Relaxed crystal structures

Na2PtH4 (I4/mmm), relaxed in r2SCAN+rVV10:
{"group": "I4/mmm", "cell": {"a": 5.168, "c": 6.577}, "sites": [["Na", "4d", 0, 0.5, 0.25], ["Pt", "2a", 0, 0, 0], ["H", "8h", 0.225, 0.225, 0]]}

K2PtH4 (P42/mnm), relaxed in r2SCAN+rVV10:
{"group": "P4_2/mnm", "cell": {"a": 5.534, "c": 8.01}, "sites": [["K", "4d", 0, 0.5, 0.25], ["Pt", "2a", 0, 0, 0], ["H", "4e", 0, 0, 0.2058], ["H", "4f", 0.2107, 0.2107, 0]]}

K3PdH3 (P4/mbm), relaxed in r2SCAN+rVV10:
{"group": "P4/mbm", "cell": {"a": 7.502, "c": 5.028}, "sites": [["K", "2b", 0, 0, 0.5], ["K", "4g", 0.3009, 0.8009, 0], ["Pd", "2c", 0, 0.5, 0.5], ["H", "2a", 0, 0, 0], ["H", "4h", 0.1578, 0.6578, 0.5]]}

K3PdH3 (P4/mmm), relaxed in r2SCAN+rVV10:
{"group": "P4/mmm", "cell": {"a": 4.041, "c": 8.888}, "sites": [["Pd", "1a", 0, 0, 0], ["H", "2g", 0, 0, 0.1906], ["K", "2h", 0.5, 0.5, 0.1849], ["K", "1b", 0, 0, 0.5], ["H", "1d", 0.5, 0.5, 0.5]]}

Rb3PdH3 (P4/mmm), relaxed in r2SCAN+rVV10:
{"group": "P4/mmm", "cell": {"a": 4.247, "c": 9.279}, "sites": [["Pd", "1a", 0, 0, 0], ["H", "2g", 0, 0, 0.1828], ["Rb", "2h", 0.5, 0.5, 0.1831], ["Rb", "1b", 0, 0, 0.5], ["H", "1d", 0.5, 0.5, 0.5]]}

Rb2KPtH3 (P4/mmm), relaxed in r2SCAN+rVV10:
{"group": "P4/mmm", "cell": {"a": 4.205, "c": 9.057}, "sites": [["Pt", "1a", 0, 0, 0], ["H", "2g", 0, 0, 0.1847], ["Rb", "2h", 0.5, 0.5, 0.1809], ["K", "1b", 0, 0, 0.5], ["H", "1d", 0.5, 0.5, 0.5]]}
